Relaxed structures: P63/mmc C(0001) on Fm-3m Au(111)

13 cells of C(0001) on 9 of Au(111), with [52-70] along [10-1]; the film is strained by −1.5% and −1.5% in the plane and +0.1% along its normal. The learned potential PET-MAD placed the film on the substrate, for up to three pairs of terminations. DFT then relaxed up to 6 Å on each side of the interface, with the rest of the substrate held and the rest of the film rigid, and the same atoms of each slab alone.

The strained slab of P63/mmc C(0001) alone (C104), relaxed in r2SCAN+rVV10:
104
Lattice="8.722 0 0 -4.361 7.5535 0 0 0 24" pbc="T T F"
C 4.676 0.148 7.022
C 8.371 0.339 7.021
C 7.025 0.727 7.023
C 1.997 0.919 7.022
C 0.652 1.308 7.023
C 4.344 1.503 7.022
C 2.999 1.891 7.022
C 6.693 2.081 7.022
C 5.349 2.47 7.022
C 0.318 2.662 7.022
C -1.026 3.052 7.024
C 2.668 3.244 7.022
C 1.323 3.632 7.023
C 5.017 3.824 7.021
C 3.671 4.212 7.022
C -1.357 4.407 7.022
C -2.701 4.793 7.022
C 0.994 4.987 7.023
C -0.351 5.376 7.022
C 3.34 5.568 7.023
C 1.994 5.957 7.022
C -3.036 6.149 7.023
C 4.34 6.537 7.022
C -0.687 6.731 7.023
C -2.031 7.118 7.023
C 1.66 7.313 7.022
C 4.763 0.172 10.382
C 3.416 0.561 10.382
C 7.11 0.754 10.382
C 5.765 1.142 10.382
C 0.735 1.336 10.382
C -0.611 1.722 10.382
C 3.083 1.917 10.382
C 1.737 2.305 10.381
C 5.432 2.496 10.382
C 4.087 2.886 10.382
C -0.942 3.077 10.381
C 6.435 3.465 10.382
C 1.407 3.66 10.381
C 0.061 4.047 10.381
C 3.754 4.242 10.382
C 2.409 4.629 10.382
C -2.62 4.821 10.382
C 4.757 5.21 10.382
C -0.271 5.402 10.381
C -1.617 5.79 10.381
C 2.078 5.983 10.382
C 0.733 6.37 10.382
C 4.424 6.565 10.382
C 3.079 6.952 10.382
C -1.95 7.146 10.382
C -3.296 7.534 10.382
C 4.701 0.157 13.741
C 8.391 0.35 13.741
C 7.049 0.738 13.741
C 2.017 0.931 13.741
C 0.676 1.319 13.741
C 4.365 1.512 13.741
C 3.024 1.9 13.741
C 6.714 2.093 13.741
C 5.372 2.481 13.741
C 0.34 2.674 13.741
C -1.002 3.062 13.741
C 2.688 3.256 13.741
C 1.347 3.643 13.741
C 5.036 3.837 13.741
C 3.695 4.224 13.741
C -1.337 4.418 13.741
C -2.679 4.805 13.741
C 1.011 4.999 13.741
C -0.331 5.386 13.741
C 3.359 5.58 13.741
C 2.017 5.967 13.741
C -3.015 6.161 13.741
C 4.366 6.548 13.741
C -0.667 6.742 13.741
C -2.008 7.129 13.741
C 1.682 7.323 13.741
C 4.691 0.138 17.265
C 3.349 0.526 17.265
C 7.039 0.719 17.265
C 5.697 1.107 17.265
C 0.666 1.3 17.265
C -0.676 1.688 17.265
C 3.014 1.881 17.265
C 1.672 2.269 17.265
C 5.362 2.462 17.265
C 4.02 2.85 17.265
C -1.012 3.043 17.265
C 6.368 3.431 17.265
C 1.336 3.624 17.265
C -0.006 4.012 17.265
C 3.685 4.205 17.265
C 2.343 4.593 17.265
C -2.689 4.787 17.265
C 4.691 5.174 17.265
C -0.341 5.368 17.265
C -1.683 5.755 17.265
C 2.007 5.949 17.265
C 0.665 6.336 17.265
C 4.356 6.53 17.265
C 3.014 6.917 17.265
C -2.018 7.111 17.265
C -3.36 7.498 17.265
